Relaxed structures from a DFT study of gaseous MoF2Cl3; name: trichlorodifluoromolybdenum

They can include metastable forms and fragments. An ion may have rearranged or come apart. Learned potentials proposed many of the starting structures.

The neutral form of MoF2Cl3 (3 Cl, 2 F and 1 Mo atoms, doublet), relaxed in ωB97X-D3(BJ):
6
pbc="F F F"
Mo -0.094 -0.022 -0.045
F 0.074 -1.008 -1.541
F -1.509 0.655 0.839
Cl 1.842 0.453 0.902
Cl -0.297 -1.948 1.164
Cl -0.017 1.87 -1.319

The cation of MoF2Cl3 (3 Cl, 2 F and 1 Mo atoms, charge +1, singlet), relaxed in ωB97X-D3(BJ):
6
pbc="F F F"
Mo 0 0.001 0
F 0.789 -1.085 -1.214
F -0.788 1.086 1.214
Cl 1.902 0.296 0.974
Cl -1.283 -1.621 0.612
Cl -0.62 1.323 -1.586

The anion of MoF2Cl3 (3 Cl, 2 F and 1 Mo atoms, charge -1, triplet), relaxed in ωB97X-D3(BJ):
6
pbc="F F F"
Mo 0.034 -0.04 0.014
F 1.483 -0.431 -1.075
F -0.287 -0.994 1.571
Cl -1.265 -1.639 -1.199
Cl -1.38 1.643 -0.57
Cl 1.415 1.461 1.258
